Relaxed surfaces of Hf6WO6N6 (R-3)

Miller indices refer to the conventional cell with roughly a = 9.3 Å, c = 8.9 Å. A slab's termination, or an adsorbate's site, needn't be the most stable one. Unless it was free, the lattice is the bulk crystal's, which may come from another functional.

A (31-42) slab (36 Hf, 36 N, 36 O and 6 W atoms), relaxed in r2SCAN with the first 46 atoms held:
114
Lattice="6.1209 0 0 2.5902 18.1597 0 0 0 27.772" pbc="T T F"
N 6.801 13.04 11.384
Hf 2.604 17.213 11.406
Hf 3.247 0.635 11.502
O 5.461 4.032 11.483
Hf 6.347 2.362 12.287
O 6.723 17.125 12.307
Hf 3.459 3.943 12.384
N 5.383 8.117 12.405
O 1.38 0.531 12.675
Hf 6.233 5.939 12.677
N 2.789 9.603 12.735
O 5.437 11.185 12.83
N 4.1 1.996 12.887
W 3.473 7.718 12.89
N 2.845 13.44 12.894
O 1.509 4.252 12.951
N 4.157 5.834 13.045
Hf 6.834 9.497 13.104
O 5.566 14.905 13.106
N 1.563 7.319 13.376
Hf 3.487 11.493 13.397
Hf 6.72 13.075 13.494
O 2.813 16.471 13.474
O 7.605 11.405 14.298
Hf 3.699 14.801 14.278
N 6.266 2.397 14.396
Hf 6.932 16.383 14.375
Hf 0.995 0.219 14.668
N 3.671 3.882 14.727
O 4.853 12.971 14.666
O 6.32 5.464 14.821
W 4.356 1.998 14.882
N 3.728 7.72 14.885
N 7.573 14.436 14.878
O 4.981 16.691 14.942
N 5.04 0.113 15.037
Hf 1.595 3.777 15.095
O 6.449 9.185 15.098
N 2.445 1.599 15.367
Hf 4.37 5.773 15.388
Hf 1.482 7.354 15.485
O 3.696 10.751 15.465
O 2.367 5.684 16.289
Hf 4.581 9.081 16.27
Hf 1.693 10.663 16.366
N 3.618 14.836 16.388
O 3.694 15.781 7.714
N 0.921 1.404 8.34
Hf 4.511 13.916 8.572
N 4.539 2.963 8.68
O 1.213 4.483 8.713
O 5.446 12.2 8.659
Hf 7.967 15.461 8.746
Hf 4.284 17.554 8.656
O 5.982 15.442 8.832
N 4.523 6.508 8.897
N 2.499 13.48 8.899
W 5.267 1.237 9.112
Hf 2.431 2.821 9.109
O 1.377 8.152 9.208
N 8.42 17.426 9.195
N 3.364 0.634 9.264
Hf 5.4 4.773 9.484
Hf 2.507 6.344 9.481
O 4.494 9.661 9.703
Hf 5.535 7.974 10.127
O 3.221 4.609 10.373
Hf 2.593 9.466 10.48
Hf 5.35 11.544 10.525
N 4.447 13.948 10.571
O 6.626 6.173 10.677
O 4.566 16.984 10.699
W 2.539 13.234 10.849
N 8.029 15.36 10.785
O 6.79 10.025 10.942
N 5.438 1.085 10.952
O 2.051 2.395 11.045
N 3.176 7.528 10.993
N 3.239 11.505 11.019
Hf 5.94 15.223 11.157
Hf 4.479 12.653 16.615
O 5.777 7.321 16.727
N 4.653 2.188 16.779
N 2.39 8.631 16.82
N 7.18 16.37 16.753
O 3.629 17.851 16.83
W 7.879 14.642 16.923
N 2.39 12.515 16.987
O 1.203 3.543 17.095
O 5.853 10.891 17.073
N 5.972 13.927 17.201
Hf 5.069 16.332 17.247
Hf 5.235 0.25 17.292
O 4.607 5.107 17.399
Hf 2.293 1.743 17.645
O 3.335 0.055 18.069
Hf 5.322 3.372 18.291
Hf 2.429 4.944 18.288
N 4.464 9.083 18.508
O 0.33 1.564 18.564
N 1.999 10.449 18.577
Hf 5.398 6.895 18.663
W 2.561 8.479 18.66
N 3.305 3.208 18.875
O 4.437 12.434 18.94
N 7.92 14.396 18.873
Hf 2.452 12.414 19.026
O 6.615 5.233 19.059
N 3.29 6.753 19.092
Hf 6.134 10.322 19.117
O 4.973 15.676 19.113
Hf 5.908 13.959 19.2
N 6.908 8.312 19.432
O 6.724 12.095 20.058

A (12-32) slab (30 Hf, 30 N, 30 O and 5 W atoms), relaxed in r2SCAN with the first 38 atoms held:
95
Lattice="8.0079 0 0 -1.3494 11.0173 0 0 0 28.6388" pbc="T T F"
Hf 4.721 9.537 12.024
Hf 0.447 1.215 12.123
O 6.868 2.718 12.431
O 1.533 5.322 12.518
N 6.246 8.169 12.533
N 0.977 10.861 12.476
N 3.654 7.568 12.747
O 4.327 2.17 12.814
Hf 2.729 3.68 12.819
W 5.309 6.471 13.065
Hf -0.119 9.262 13.311
O 6.292 10.772 13.316
N 6.964 5.374 13.383
N 4.372 4.773 13.597
O 1.077 7.619 13.612
N 1.633 2.08 13.654
O 3.751 10.223 13.699
Hf 3.513 0.709 14.007
Hf 5.897 3.405 14.106
Hf 0.717 5.646 14.533
Hf 3.102 8.342 14.632
O 1.514 9.845 14.94
O 5.537 1.431 15.027
N 2.242 4.278 15.042
N 4.981 6.97 14.985
N -0.35 3.677 15.256
O -1.027 9.296 15.323
Hf 5.384 10.806 15.327
W 1.305 2.58 15.574
Hf 3.885 5.371 15.82
O 2.288 6.881 15.825
N 2.96 1.483 15.892
N 0.368 0.882 16.105
O 5.081 3.728 16.121
O -0.253 6.332 16.208
N 4.288 9.207 16.163
Hf 6.167 7.835 16.516
Hf 0.544 10.531 16.615
O 2.893 1.975 7.76
O 4.479 10.017 7.897
Hf 4.287 0.559 8.123
N 1.862 9.712 8.616
N 5.939 1.517 8.767
O 5.392 6.971 8.777
Hf 3.719 8.481 9.068
Hf 7.158 0.05 9.198
Hf 2.239 2.231 9.603
Hf 4.729 5.209 9.648
O 2.986 6.663 9.842
N 1.037 0.555 10.001
N 6.253 3.895 9.96
N 3.713 0.956 10.109
O 5.504 9.166 10.065
Hf 6.707 7.518 10.445
W 1.372 10.162 10.376
O 3.576 3.662 10.547
O 0.245 6.196 10.458
Hf 5.364 2.227 10.739
N 3.008 9.237 10.874
N 0.361 8.701 11.046
O 6.512 0.456 11.123
O 1.095 3.091 11.17
N 5.553 5.993 11.224
Hf -0.475 4.576 11.447
Hf 1.894 7.224 11.512
Hf 6.996 4.42 17.079
Hf 4.674 1.792 17.176
N 1.011 3.111 17.435
O 5.483 5.981 17.442
N 6.215 0.374 17.516
O 0.152 8.458 17.621
Hf 1.504 6.841 17.77
N 2.228 10.851 17.767
Hf -0.099 1.506 18.164
O 6.354 2.858 18.192
O 3.033 5.379 18.174
W 3.967 9.886 18.265
N 0.303 5.239 18.545
N 5.566 8.625 18.53
O -0.361 10.739 18.55
N 2.973 8.143 18.554
O 3.598 2.375 18.879
Hf 1.953 3.749 19.209
Hf 4.656 6.818 19.24
Hf 2.794 0.495 19.543
Hf -0.586 8.753 19.526
O 1.203 1.88 19.782
N 0.99 7.384 19.981
N 3.467 10.437 19.999
W 0.079 5.821 20.27
N 6.411 6.719 20.337
Hf 2.544 8.619 20.551
O 0.767 9.884 20.678
N 1.178 4.548 20.992
O 3.763 7.222 21.01
